Relaxed structures: Ima2 Ca2Al2O5(010) on P3221 SiO2(10-10)

1 cell of Ca2Al2O5(010) on 3 of SiO2(10-10), with [001] along [0001]; the film is strained by +3.2% and +1.7% in the plane and −1.3% along its normal. The learned potential PET-MAD placed the film on the substrate, for up to three pairs of terminations. DFT then relaxed up to 6 Å on each side of the interface, with the rest of the substrate held and the rest of the film rigid, and the same atoms of each slab alone.

The interface (28 Al, 28 Ca, 160 O and 45 Si atoms), relaxed in r2SCAN+rVV10:
261
Lattice="0 5.3827 0 -14.622 0 0 0 0 53.76" pbc="T T F"
O -10.149 4.505 6.921
O -5.275 4.505 6.921
O -0.401 4.505 6.921
Si -9.779 3.753 8.173
Si -4.905 3.753 8.173
Si -0.031 3.753 8.173
O -10.487 2.419 8.715
O -5.613 2.419 8.715
O -0.739 2.419 8.715
O -13.547 4.196 9.268
O -8.673 4.196 9.268
O -3.799 4.196 9.268
O -12.494 1.178 9.859
O -7.62 1.178 9.859
O -2.746 1.178 9.859
Si -11.027 1.794 10.104
Si -6.153 1.794 10.104
Si -1.279 1.794 10.104
Si -13.462 5.38 10.38
Si -8.588 5.38 10.38
Si -3.714 5.38 10.38
O -10.067 0.599 10.611
O -5.193 0.599 10.611
O -0.319 0.599 10.611
O -11.06 2.972 11.207
O -6.186 2.972 11.207
O -1.312 2.972 11.207
O -12.926 4.76 11.764
O -8.052 4.76 11.764
O -3.178 4.76 11.764
Si -12.003 3.579 12.367
Si -7.129 3.579 12.367
Si -2.255 3.579 12.367
O -12.946 2.396 12.931
O -8.072 2.396 12.931
O -3.198 2.396 12.931
O -11.078 4.193 13.532
O -6.204 4.193 13.532
O -1.33 4.193 13.532
O -10.093 1.19 14.1
O -5.219 1.19 14.1
O -0.345 1.19 14.1
Si -13.49 1.794 14.326
Si -8.616 1.794 14.326
Si -3.742 1.794 14.326
Si -11.053 0 14.626
Si -6.179 0 14.626
Si -1.305 0 14.626
O -12.53 0.604 14.852
O -7.656 0.604 14.852
O -2.782 0.604 14.852
O -13.515 2.984 15.42
O -8.641 2.984 15.42
O -3.767 2.984 15.42
O -10.51 4.779 16.018
O -5.636 4.779 16.018
O -0.762 4.779 16.018
Si -14.449 3.588 16.586
Si -9.575 3.588 16.586
Si -4.701 3.588 16.586
O -10.51 2.398 17.155
O -5.636 2.398 17.155
O -0.762 2.398 17.155
O -13.515 4.193 17.753
O -8.641 4.193 17.753
O -3.767 4.193 17.753
O -12.53 1.19 18.321
O -7.656 1.19 18.321
O -2.782 1.19 18.321
Si -11.053 1.794 18.547
Si -6.179 1.794 18.547
Si -1.305 1.794 18.547
Si -13.49 0 18.847
Si -8.616 0 18.847
Si -3.742 0 18.847
O -10.093 0.604 19.073
O -5.219 0.604 19.073
O -0.345 0.604 19.073
O -11.078 2.984 19.641
O -6.204 2.984 19.641
O -1.33 2.984 19.641
O -12.947 4.779 20.239
O -8.073 4.779 20.239
O -3.199 4.779 20.239
Si -12.012 3.588 20.808
Si -7.138 3.588 20.808
Si -2.264 3.588 20.808
O -12.947 2.398 21.376
O -8.073 2.398 21.376
O -3.199 2.398 21.376
O -11.078 4.193 21.974
O -6.204 4.193 21.974
O -1.33 4.193 21.974
O -10.093 1.19 22.542
O -5.219 1.19 22.542
O -0.345 1.19 22.542
Si -13.49 1.794 22.768
Si -8.616 1.794 22.768
Si -3.742 1.794 22.768
Si -6.175 0.023 23.038
Si -11.047 0.01 23.059
Si -1.277 5.357 23.106
O -12.532 0.59 23.265
O -7.663 0.587 23.259
O -2.749 0.62 23.307
O -13.597 2.921 23.891
O -8.699 2.934 23.912
O -3.833 2.925 23.93
O -10.411 4.873 24.444
O -5.437 5 24.389
O -0.762 4.677 24.509
Si -9.624 3.605 25.047
Si -4.738 3.707 25.015
Si -14.498 3.438 25.122
O -6.071 2.943 25.511
O -10.732 2.637 25.663
O -0.793 2.295 25.848
O -7.457 0.868 26.188
O -13.383 3.843 26.217
O -12.319 0.882 26.293
O -8.722 4.032 26.317
O -3.785 4.153 26.251
O -4.833 1.159 26.686
Si -6.28 1.859 26.667
Si -11.144 1.773 26.954
Si -8.479 0.033 27.098
Si -13.063 5.113 27.137
Si -3.834 0.042 27.252
Si -0.954 1.542 27.299
O -2.393 0.768 27.396
O -9.839 0.856 27.356
O -14.514 0.324 27.548
O -6.683 2.383 28.133
O -11.526 2.396 28.39
O -12.185 4.909 28.46
O -0.763 2.416 28.596
O -7.934 5.097 28.59
O -4.386 5.104 28.725
Al -7.539 3.484 29.25
Ca -10.043 0.972 29.848
O -2.624 3.486 29.814
Al -12.013 3.577 29.756
Ca -13.449 0.989 29.888
Ca -6.098 0.826 29.976
Ca -2.692 1.094 29.966
O -8.821 2.81 30.147
O -13.692 3.43 30.1
Al -0.842 3.583 30.061
Al -4.317 3.801 30.11
O -6.161 3.872 30.217
O -0.806 5.373 30.589
O -11.643 2.16 31.041
O -11.552 4.849 30.981
O -4.419 2.215 31.134
O -4.169 5.054 31.332
O -0.885 2.639 31.667
Al -0.682 0.94 32.115
O -9.601 0.706 32.184
O -6.478 0.784 32.23
Ca -10.048 3.488 32.203
Al -11.574 0.782 32.439
Al -4.58 0.901 32.539
Ca -13.268 3.474 32.484
Ca -5.984 3.619 32.48
O -13.603 0.745 32.56
Ca -2.712 3.685 32.609
Al -8.068 1.111 32.893
O -2.121 0.557 32.968
O -8.041 2.865 33.225
O -11.539 2.152 33.761
O -4.526 2.219 33.786
O -11.547 4.829 33.769
O -4.587 4.919 33.87
O -8.043 0.179 34.413
Al -8.045 3.788 34.743
O -13.757 3.46 34.865
O -2.327 3.455 34.861
Ca -2.826 0.848 35.031
Ca -13.262 0.862 35.031
Al -11.703 3.517 35.139
Al -4.391 3.517 35.138
Ca -10.136 0.849 35.246
Ca -5.952 0.865 35.245
O -9.639 3.455 35.413
O -6.448 3.457 35.411
Al -0.732 3.788 35.533
O -0.732 0.179 35.864
O -11.835 2.175 36.477
O -4.255 2.174 36.476
O -11.836 4.867 36.459
O -4.258 4.865 36.459
O -0.732 2.87 37.073
Al -0.734 1.097 37.403
O -9.638 0.764 37.522
O -6.446 0.769 37.526
Ca -10.137 3.54 37.691
Ca -5.951 3.553 37.691
Al -11.702 0.826 37.798
Al -4.392 0.826 37.799
Ca -2.825 3.54 37.906
Ca -13.262 3.556 37.905
O -13.759 0.765 38.071
O -2.328 0.764 38.073
Al -8.043 1.097 38.193
O -8.043 2.87 38.524
O -11.569 2.174 39.119
O -4.525 2.175 39.119
O -11.566 4.866 39.136
O -4.524 4.866 39.137
O -8.043 0.179 39.733
Al -8.045 3.788 40.063
O -13.757 3.46 40.186
O -2.327 3.455 40.182
Ca -2.826 0.848 40.351
Ca -13.262 0.862 40.351
Al -11.703 3.517 40.459
Al -4.391 3.517 40.458
Ca -10.136 0.849 40.566
Ca -5.952 0.865 40.565
O -9.639 3.455 40.733
O -6.448 3.457 40.731
Al -0.732 3.788 40.854
O -0.732 0.179 41.184
O -11.86 4.882 41.746
O -4.273 4.874 41.718
O -11.861 2.176 41.782
O -4.203 2.207 41.907
O -0.734 2.843 42.387
O -9.489 0.771 42.76
Al -0.754 1.078 42.754
O -6.366 0.988 42.857
Al -4.321 0.735 43.041
Ca -10.123 3.534 42.992
Ca -5.975 3.472 42.96
Al -11.798 0.836 43.103
Ca -13.203 3.532 43.274
O -2.378 0.711 43.434
O -13.793 0.726 43.453
Al -7.983 1.148 43.526
Ca -2.729 3.478 43.484
O -8.052 2.917 43.916
O -11.484 4.882 44.284
O -4.711 4.912 44.311
O -11.568 2.158 44.38
O -4.335 2.371 44.987
O -7.98 0.253 45.107
O -1.478 3.008 45.373
Al -8.111 3.868 45.445
Ca -13.283 1.137 45.801
Ca -10.069 1.177 45.754
Al -4.837 3.901 45.777
Ca -2.573 1 45.869
O -13.279 3.475 45.924
Al -11.505 4.068 45.853
Ca -5.924 1.084 45.982
O -9.741 3.498 46.035
O -6.548 3.436 46.147
Al -0.309 3.967 46.123
O -0.588 0.195 46.501
O -11.594 0.123 46.855
O -4.307 5.145 46.853

The strained slab of Ima2 Ca2Al2O5(010) alone (28 Al, 28 Ca and 70 O atoms), relaxed in r2SCAN+rVV10:
126
Lattice="0 5.3827 0 -14.622 0 0 0 0 32" pbc="T T F"
O -4.274 0.145 6.955
O -11.602 5.138 6.957
O -7.885 0.199 7.31
O -13.858 3.43 7.652
Al -7.611 3.972 7.686
Ca -13.224 1.08 7.803
O -2.431 3.509 7.764
Ca -9.871 1.001 7.924
O -5.957 3.473 7.86
Al -4.192 4.084 7.938
Ca -5.969 1.146 7.993
Al -12.147 3.898 8.023
Ca -2.748 1.185 8.056
Al -0.796 3.868 8.35
O -8.776 3.007 8.432
O -0.656 0.252 8.687
O -11.636 2.368 8.803
O -4.255 2.16 9.42
O -12.033 4.904 9.493
O -4.18 4.878 9.517
O -0.744 2.917 9.88
O -6.483 0.732 10.346
Al -0.663 1.145 10.268
Ca -10.041 3.474 10.315
O -9.694 0.711 10.362
Ca -5.89 3.531 10.528
Al -4.494 0.839 10.692
Al -11.639 0.732 10.76
Ca -13.286 3.467 10.844
Ca -2.806 3.545 10.81
O -13.669 0.996 10.938
O -2.168 0.754 11.032
Al -8.07 1.079 11.044
O -8.044 2.845 11.409
O -11.513 2.209 11.883
O -4.545 2.177 12.013
O -11.586 4.874 12.08
O -4.548 4.885 12.052
O -8.042 0.178 12.614
Al -8.044 3.787 12.945
O -13.757 3.46 13.067
O -2.326 3.454 13.063
Ca -2.826 0.848 13.233
Ca -13.262 0.861 13.233
Al -11.702 3.516 13.34
Al -4.39 3.516 13.34
Ca -10.136 0.848 13.447
Ca -5.951 0.864 13.447
O -9.639 3.454 13.615
O -6.448 3.456 13.613
Al -0.732 3.787 13.735
O -0.731 0.178 14.066
O -11.835 2.174 14.679
O -4.255 2.174 14.678
O -11.836 4.866 14.661
O -4.257 4.865 14.661
O -0.731 2.869 15.274
Al -0.733 1.096 15.605
O -9.637 0.763 15.723
O -6.446 0.768 15.727
Ca -10.136 3.539 15.893
Ca -5.951 3.553 15.893
Al -11.701 0.825 16
Al -4.391 0.825 16
Ca -2.825 3.539 16.108
Ca -13.262 3.555 16.107
O -13.759 0.765 16.273
O -2.328 0.763 16.275
Al -8.043 1.096 16.395
O -8.042 2.869 16.726
O -11.568 2.173 17.321
O -4.525 2.175 17.321
O -11.566 4.865 17.338
O -4.524 4.865 17.339
O -8.042 0.178 17.935
Al -8.044 3.787 18.265
O -13.757 3.46 18.387
O -2.326 3.454 18.384
Ca -2.826 0.848 18.553
Ca -13.262 0.861 18.553
Al -11.702 3.516 18.661
Al -4.39 3.516 18.66
Ca -10.136 0.848 18.768
Ca -5.951 0.864 18.767
O -9.639 3.454 18.935
O -6.448 3.456 18.933
Al -0.732 3.787 19.055
O -0.731 0.178 19.386
O -11.859 4.882 19.948
O -4.273 4.873 19.92
O -11.86 2.176 19.984
O -4.202 2.207 20.108
O -0.733 2.842 20.589
O -9.489 0.77 20.962
Al -0.754 1.077 20.956
O -6.366 0.987 21.059
Al -4.32 0.734 21.243
Ca -10.123 3.534 21.194
Ca -5.975 3.471 21.162
Al -11.798 0.835 21.305
Ca -13.202 3.531 21.476
O -2.378 0.71 21.636
O -13.793 0.725 21.655
Al -7.982 1.147 21.728
Ca -2.729 3.477 21.686
O -8.052 2.916 22.118
O -11.484 4.881 22.486
O -4.711 4.912 22.513
O -11.568 2.157 22.582
O -4.334 2.37 23.189
O -7.98 0.252 23.309
O -1.477 3.007 23.575
Al -8.11 3.867 23.646
Ca -13.283 1.136 24.002
Ca -10.068 1.177 23.955
Al -4.836 3.9 23.979
Ca -2.572 0.999 24.071
O -13.278 3.474 24.126
Al -11.504 4.067 24.055
Ca -5.923 1.083 24.183
O -9.741 3.498 24.236
O -6.547 3.436 24.349
Al -0.309 3.966 24.325
O -0.587 0.194 24.702
O -11.593 0.123 25.056
O -4.307 5.144 25.055

The interface (28 Al, 28 Ca, 160 O and 45 Si atoms), relaxed in r2SCAN+rVV10:
261
Lattice="0 5.3827 0 -14.622 0 0 0 0 53.76" pbc="T T F"
O -13.638 3.945 7.269
O -8.764 3.945 7.269
O -3.89 3.945 7.269
O -11.87 0.761 7.507
O -6.996 0.761 7.507
O -2.122 0.761 7.507
Si -13.154 5.165 8.058
Si -8.28 5.165 8.058
Si -3.406 5.165 8.058
Si -10.784 1.584 8.276
Si -5.91 1.584 8.276
Si -1.036 1.584 8.276
O -14.216 1.032 8.365
O -9.342 1.032 8.365
O -4.468 1.032 8.365
O -11.064 2.802 9.22
O -6.19 2.802 9.22
O -1.316 2.802 9.22
O -12.652 4.863 9.623
O -7.778 4.863 9.623
O -2.904 4.863 9.623
Si -11.986 3.586 10.318
Si -7.112 3.586 10.318
Si -2.238 3.586 10.318
O -12.996 2.469 10.893
O -8.122 2.469 10.893
O -3.248 2.469 10.893
O -11.05 4.16 11.504
O -6.176 4.16 11.504
O -1.302 4.16 11.504
O -10.09 1.18 12.027
O -5.216 1.18 12.027
O -0.342 1.18 12.027
Si -13.493 1.802 12.272
Si -8.619 1.802 12.272
Si -3.745 1.802 12.272
Si -11.053 0 12.573
Si -6.179 0 12.573
Si -1.305 0 12.573
O -12.53 0.604 12.799
O -7.656 0.604 12.799
O -2.782 0.604 12.799
O -13.515 2.984 13.367
O -8.641 2.984 13.367
O -3.767 2.984 13.367
O -10.51 4.779 13.965
O -5.636 4.779 13.965
O -0.762 4.779 13.965
Si -14.449 3.588 14.533
Si -9.575 3.588 14.533
Si -4.701 3.588 14.533
O -10.51 2.398 15.102
O -5.636 2.398 15.102
O -0.762 2.398 15.102
O -13.515 4.193 15.7
O -8.641 4.193 15.7
O -3.767 4.193 15.7
O -12.53 1.19 16.268
O -7.656 1.19 16.268
O -2.782 1.19 16.268
Si -11.053 1.794 16.494
Si -6.179 1.794 16.494
Si -1.305 1.794 16.494
Si -13.49 0 16.794
Si -8.616 0 16.794
Si -3.742 0 16.794
O -10.093 0.604 17.02
O -5.219 0.604 17.02
O -0.345 0.604 17.02
O -11.078 2.984 17.588
O -6.204 2.984 17.588
O -1.33 2.984 17.588
O -12.947 4.779 18.186
O -8.073 4.779 18.186
O -3.199 4.779 18.186
Si -12.012 3.588 18.755
Si -7.138 3.588 18.755
Si -2.264 3.588 18.755
O -12.947 2.398 19.323
O -8.073 2.398 19.323
O -3.199 2.398 19.323
O -11.078 4.193 19.921
O -6.204 4.193 19.921
O -1.33 4.193 19.921
O -10.093 1.19 20.489
O -5.219 1.19 20.489
O -0.345 1.19 20.489
Si -13.49 1.794 20.715
Si -8.616 1.794 20.715
Si -3.742 1.794 20.715
Si -11.053 0 21.015
Si -6.179 0 21.015
Si -1.305 0 21.015
O -12.53 0.604 21.241
O -7.656 0.604 21.241
O -2.782 0.604 21.241
O -13.515 2.984 21.809
O -8.641 2.984 21.809
O -3.767 2.984 21.809
O -10.521 4.76 22.405
O -5.608 4.809 22.413
O -0.786 4.761 22.405
Si -4.708 3.583 22.949
Si -9.569 3.586 22.986
Si -14.393 3.655 23
O -5.645 2.361 23.394
O -10.479 2.364 23.559
O -0.656 2.599 23.867
O -13.365 4.429 23.965
O -8.649 4.237 24.144
O -3.786 4.067 24.183
O -7.615 1.272 24.538
O -2.66 1 24.555
Si -6.132 1.818 24.822
Si -10.91 1.871 25.04
O -12.395 1.222 25.069
Si -1.315 1.734 25.061
Si -8.491 0.08 25.191
Si -3.713 5.327 25.183
Si -13.41 5.361 25.28
O -5.151 0.639 25.357
O -0.254 0.615 25.555
O -9.922 0.716 25.589
O -6.037 3.033 25.872
O -10.861 3.213 25.951
O -1.755 2.584 26.378
O -13.123 4.397 26.546
O -7.694 5.004 26.498
O -3.196 4.804 26.644
Si -6.772 3.806 27.095
Si -11.805 3.656 27.197
Si -2.701 3.428 27.386
O -7.77 2.795 27.858
O -3.873 2.571 28.125
O -5.677 4.447 28.129
O -11.963 2.346 28.152
O -11.296 4.73 28.293
O -1.824 3.942 28.634
Ca -2.94 0.757 29.29
Ca -13.152 0.757 29.356
Al -8.186 3.586 29.401
Ca -10.078 0.87 29.514
Al -4.92 3.426 29.517
Ca -6.317 0.83 29.556
O -13.568 3.825 29.578
O -8.187 5.294 29.562
Al -11.697 3.484 29.715
O -9.774 3.085 29.921
Al -0.6 4.021 29.862
O -0.802 0.414 30.097
O -6.626 3.056 30.14
O -4.351 4.809 30.561
O -4.27 2.116 30.689
O -11.973 2.098 30.886
O -11.679 4.877 30.913
O -0.922 2.999 31.294
Al -0.861 1.21 31.687
O -6.407 0.715 31.949
O -9.687 0.867 31.991
Al -4.463 0.879 32.092
Ca -10.143 3.514 32.142
Al -11.558 0.838 32.171
Ca -13.337 3.604 32.245
Ca -6.037 3.628 32.199
Ca -2.918 3.581 32.23
O -2.474 0.805 32.309
O -14.01 0.761 32.488
Al -8.043 1.103 32.518
O -8.043 2.869 32.894
O -4.561 2.226 33.435
O -11.61 2.199 33.481
O -11.608 4.899 33.512
O -4.517 4.899 33.455
O -8.073 0.197 34.07
Al -8.075 3.806 34.4
O -13.787 3.478 34.523
O -2.357 3.473 34.519
Ca -13.293 0.88 34.688
Ca -2.856 0.867 34.689
Al -11.733 3.535 34.796
Al -4.421 3.535 34.796
Ca -10.166 0.867 34.903
Ca -5.982 0.883 34.903
O -9.669 3.473 35.071
O -6.479 3.475 35.069
Al -0.763 3.806 35.191
O -0.762 0.197 35.521
O -11.865 2.193 36.135
O -4.286 2.192 36.134
O -11.867 4.885 36.116
O -4.288 4.883 36.117
O -0.762 2.888 36.73
Al -0.764 1.115 37.06
O -9.668 0.782 37.179
O -6.476 0.787 37.183
Ca -10.167 3.558 37.349
Ca -5.982 3.571 37.348
Al -11.732 0.844 37.456
Al -4.422 0.844 37.456
Ca -13.293 3.574 37.563
Ca -2.855 3.558 37.563
O -13.79 0.783 37.729
O -2.358 0.782 37.731
Al -8.074 1.115 37.851
O -8.073 2.888 38.181
O -11.599 2.192 38.777
O -4.556 2.193 38.776
O -11.597 4.884 38.794
O -4.554 4.884 38.795
O -8.073 0.197 39.39
Al -8.075 3.806 39.721
O -13.787 3.478 39.843
O -2.357 3.473 39.839
Ca -13.293 0.88 40.008
Ca -2.856 0.867 40.009
Al -11.733 3.535 40.116
Al -4.421 3.535 40.116
Ca -10.166 0.867 40.223
Ca -5.982 0.883 40.223
O -9.669 3.473 40.391
O -6.479 3.475 40.389
Al -0.763 3.806 40.511
O -0.762 0.197 40.842
O -11.891 2.194 41.44
O -11.89 4.9 41.404
O -4.304 4.892 41.375
O -4.233 2.225 41.564
O -0.764 2.861 42.044
O -9.52 0.789 42.417
Al -0.785 1.096 42.412
O -6.396 1.006 42.514
Ca -6.005 3.49 42.618
Ca -10.153 3.552 42.65
Al -4.351 0.753 42.699
Al -11.828 0.854 42.76
Ca -13.233 3.55 42.932
O -13.823 0.744 43.111
O -2.409 0.729 43.091
Ca -2.76 3.496 43.141
Al -8.013 1.166 43.183
O -8.082 2.935 43.574
O -11.515 4.9 43.941
O -11.598 2.175 44.038
O -4.741 4.93 43.969
O -4.365 2.389 44.645
O -8.01 0.271 44.764
O -1.508 3.026 45.03
Al -8.141 3.885 45.102
Ca -10.099 1.195 45.411
Al -4.867 3.919 45.435
Ca -2.603 1.018 45.527
Ca -13.314 1.155 45.458
Al -11.535 4.086 45.511
Ca -5.954 1.102 45.639
O -13.309 3.493 45.582
O -9.771 3.516 45.692
O -6.578 3.454 45.804
Al -0.339 3.985 45.781
O -0.618 0.213 46.158
O -11.624 0.141 46.512
O -4.337 5.163 46.511
